Relaxed crystal structures

Zr3Bi2Sb (Cmcm), relaxed in r2SCAN+rVV10:
{"group": "Cmcm", "cell": {"a": 3.812, "b": 10.697, "c": 14.403}, "sites": [["Zr", "4c", 0, 0.1168, 0.25], ["Zr", "8f", 0, 0.4273, 0.1117], ["Bi", "8f", 0, 0.1419, 0.0498], ["Sb", "4c", 0, 0.8295, 0.25]]}

BiSb (Fm-3m), relaxed in r2SCAN+rVV10:
{"group": "Fm-3m", "cell": {"a": 6.32}, "sites": [["Bi", "4a", 0, 0, 0], ["Sb", "4b", 0.5, 0.5, 0.5]]}

BiSb (Fm-3m), relaxed in PBEsol:
{"group": "Fm-3m", "cell": {"a": 6.294}, "sites": [["Bi", "4a", 0, 0, 0], ["Sb", "4b", 0.5, 0.5, 0.5]]}

ZrSb3 (Im-3m), relaxed in r2SCAN+rVV10:
{"group": "Im-3m", "cell": {"a": 6.06}, "sites": [["Zr", "2a", 0, 0, 0], ["Sb", "6b", 0, 0.5, 0.5]]}

Zr2Bi (I4/mmm), relaxed in r2SCAN+rVV10:
{"group": "I4/mmm", "cell": {"a": 4.179, "c": 16.208}, "sites": [["Zr", "4c", 0, 0.5, 0], ["Zr", "4e", 0, 0, 0.3233], ["Bi", "4e", 0, 0, 0.139]]}

Zr3Bi (Pm-3n), relaxed in r2SCAN+rVV10:
{"group": "Pm-3n", "cell": {"a": 5.667}, "sites": [["Bi", "2a", 0, 0, 0], ["Zr", "6c", 0.25, 0, 0.5]]}

Zr7Sb (P-6m2), relaxed in r2SCAN+rVV10:
{"group": "P-6m2", "cell": {"a": 6.343, "c": 5.172}, "sites": [["Sb", "1a", 0, 0, 0], ["Zr", "3j", 0.5002, 0.4998, 0], ["Zr", "1f", "2/3", "1/3", 0.5], ["Zr", "3k", 0.165, 0.835, 0.5]]}

ZrBi (Pm-3m), relaxed in r2SCAN+rVV10:
{"group": "Pm-3m", "cell": {"a": 3.63}, "sites": [["Zr", "1a", 0, 0, 0], ["Bi", "1b", 0.5, 0.5, 0.5]]}

BiSb (R-3m), relaxed in r2SCAN+rVV10:
{"group": "R-3m", "cell": {"a": 4.423, "c": 23.502}, "sites": [["Bi", "6c", 0, 0, 0.3686], ["Sb", "6c", 0, 0, 0.1355]]}
